Relaxed surfaces of LaAu (Pnma)

Miller indices refer to the conventional cell with roughly a = 7.7 Å, b = 4.9 Å, c = 5.9 Å. A slab's termination, or an adsorbate's site, needn't be the most stable one. Unless it was free, the lattice is the bulk crystal's, which may come from another functional.

A (210) slab (16 Au and 16 La atoms), relaxed in r2SCAN:
32
Lattice="5.9276 0 0 0 12.3887 0 0 0 25.6806" pbc="T T F"
La 3.989 2.535 7.999
La 4.902 8.729 7.999
Au 4.953 5.552 8.056
Au 3.938 11.746 8.056
La 2.043 6.115 8.723
La 0.921 12.309 8.723
Au 1.032 3.092 8.871
Au 1.932 9.287 8.871
Au 5.007 1.591 10.779
Au 3.884 7.785 10.779
La 5.038 4.788 11.002
La 3.853 10.982 11.002
La 2.092 2.286 11.694
La 0.871 8.48 11.694
Au 2.062 5.499 11.802
Au 0.901 11.694 11.802
Au 3.865 3.941 13.878
Au 5.026 10.135 13.878
La 5.056 0.96 13.987
La 3.835 7.154 13.987
La 0.89 4.652 14.679
La 2.074 10.846 14.679
Au 2.044 1.654 14.902
Au 0.92 7.849 14.902
Au 3.995 0.153 16.809
Au 4.896 6.348 16.809
La 3.884 3.325 16.958
La 5.007 9.52 16.958
Au 0.974 3.888 17.624
Au 1.989 10.082 17.624
La 1.025 0.71 17.682
La 1.938 6.905 17.682

A (001) slab (12 Au and 12 La atoms), relaxed in r2SCAN:
24
Lattice="4.8736 0 0 0 7.6468 0 0 0 31.6973" pbc="T T F"
La 1.218 6.371 7.914
Au 3.655 4.331 8.103
Au 3.655 0.36 9.008
La 1.218 2.45 8.964
La 3.655 5.318 10.847
Au 1.218 7.404 10.81
Au 1.218 3.495 11.94
La 3.655 1.471 11.986
Au 3.655 4.151 13.809
La 1.218 6.225 13.784
Au 3.655 0.313 14.932
La 1.218 2.397 14.949
La 3.655 5.25 16.748
Au 1.218 7.334 16.765
La 3.655 1.422 17.913
Au 1.218 3.496 17.888
La 1.218 6.175 19.711
Au 3.655 4.152 19.757
Au 3.655 0.243 20.887
La 1.218 2.329 20.851
La 3.655 5.197 22.733
Au 1.218 7.287 22.689
Au 1.218 3.316 23.595
La 3.655 1.276 23.784

A (101) slab (12 Au and 12 La atoms), relaxed in r2SCAN:
24
Lattice="4.8736 0 0 0 9.6752 0 0 0 29.3035" pbc="T T F"
La 1.218 6.715 8.086
Au 3.655 5.136 9.027
La 1.218 2.947 9.098
Au 1.218 9.44 9.601
Au 3.655 1.454 10.435
La 3.655 7.888 10.743
Au 1.218 5.622 10.865
La 3.655 4.078 12.073
La 1.218 0.802 12.535
Au 3.655 8.801 13.725
La 1.218 6.664 13.829
Au 1.218 3.455 14.164
Au 3.655 5.028 15.139
La 3.655 1.818 15.475
Au 1.218 9.357 15.579
La 3.655 7.681 16.768
La 1.218 4.404 17.231
Au 3.655 2.86 18.438
La 1.218 0.594 18.561
Au 1.218 7.028 18.868
Au 3.655 8.718 19.703
La 3.655 5.536 20.205
Au 1.218 3.347 20.276
La 3.655 1.767 21.218

A (102) slab (16 Au and 16 La atoms), relaxed in r2SCAN:
32
Lattice="4.8736 0 0 0 16.4022 0 0 0 25.3686" pbc="T T F"
Au 1.218 14.338 8.141
La 1.218 4.837 8.322
Au 1.218 10.378 8.257
La 1.218 1.045 8.526
La 3.655 12.45 8.512
La 3.655 8.36 8.831
Au 3.655 3.083 8.969
Au 3.655 15.619 9.371
Au 1.218 7.154 10.411
Au 1.218 3.144 10.884
La 1.218 14.391 11.096
La 1.218 10.439 11.17
La 3.655 5.276 11.296
Au 3.655 12.473 11.608
La 3.655 1.285 11.684
Au 3.655 8.461 11.893
Au 1.218 0.108 13.475
La 1.218 7.283 13.684
Au 1.218 12.498 13.761
La 1.218 3.292 14.072
La 3.655 14.532 14.199
La 3.655 10.58 14.273
Au 3.655 5.425 14.484
Au 3.655 1.415 14.957
Au 1.218 9.352 15.997
Au 1.218 5.486 16.4
La 1.218 0.209 16.537
La 3.655 7.524 16.842
La 1.218 12.521 16.857
La 3.655 3.732 17.046
Au 3.655 14.593 17.112
Au 3.655 10.632 17.227
